Relaxed crystal structures

Sm2O2Se (P-3m1), relaxed in PBE:
{"group": "P-3m1", "cell": {"a": 3.953, "c": 6.979}, "sites": [["Sm", "2d", "1/3", "2/3", 0.2894], ["O", "2d", "1/3", "2/3", 0.6257], ["Se", "1a", 0, 0, 0]]}

ThOSe (P4/nmm), relaxed in PBE:
{"group": "P4/nmm", "origin": 2, "cell": {"a": 4.038, "c": 7.105}, "sites": [["Th", "2c", 0.25, 0.25, 0.1875], ["O", "2a", 0.75, 0.25, 0], ["Se", "2c", 0.25, 0.25, 0.6364]]}

Ac2O2Se (P-3m1), relaxed in PBE:
{"group": "P-3m1", "cell": {"a": 4.252, "c": 7.434}, "sites": [["Ac", "2d", "1/3", "2/3", 0.2869], ["O", "2d", "1/3", "2/3", 0.6235], ["Se", "1a", 0, 0, 0]]}

La4O5Se (P-3m1), relaxed in PBE:
{"group": "P-3m1", "cell": {"a": 4.022, "c": 13.328}, "sites": [["La", "2d", "1/3", "2/3", 0.1576], ["La", "2d", "1/3", "2/3", 0.6116], ["O", "2d", "1/3", "2/3", 0.7941], ["O", "2d", "1/3", "2/3", 0.3409], ["O", "1b", 0, 0, 0.5], ["Se", "1a", 0, 0, 0]]}

Ac2O2Se (I4/mmm), relaxed in PBE:
{"group": "I4/mmm", "cell": {"a": 4.16, "c": 13.315}, "sites": [["Ac", "4e", 0, 0, 0.3486], ["O", "4d", 0, 0.5, 0.25], ["Se", "2a", 0, 0, 0]]}

Ac2O2Se (Amm2), relaxed in PBE:
{"group": "Amm2", "cell": {"a": 4.314, "b": 4.214, "c": 13.521}, "sites": [["Ac", "2a", 0, 0, 0.096], ["Ac", "2b", 0.5, 0, 0.408], ["O", "2b", 0.5, 0, 0.0129], ["O", "2a", 0, 0, 0.5037], ["Se", "2a", 0, 0, 0.7832]]}

ThOSe (P213), relaxed in PBE:
{"group": "P2_13", "cell": {"a": 6.366}, "sites": [["Th", "4a", 0.0751, 0.0751, 0.0751], ["Se", "4a", 0.3438, 0.3438, 0.3438], ["O", "4a", 0.6497, 0.6497, 0.6497]]}

Ac2O2Se (Pnma), relaxed in PBE:
{"group": "Pnma", "cell": {"a": 10.146, "b": 4.185, "c": 10.72}, "sites": [["Ac", "4c", 0.4897, 0.25, 0.6569], ["Ac", "4c", 0.3429, 0.25, 0.0345], ["O", "4c", 0.0471, 0.25, 0.6057], ["O", "4c", 0.093, 0.25, 0.0531], ["Se", "4c", 0.2559, 0.25, 0.3216]]}
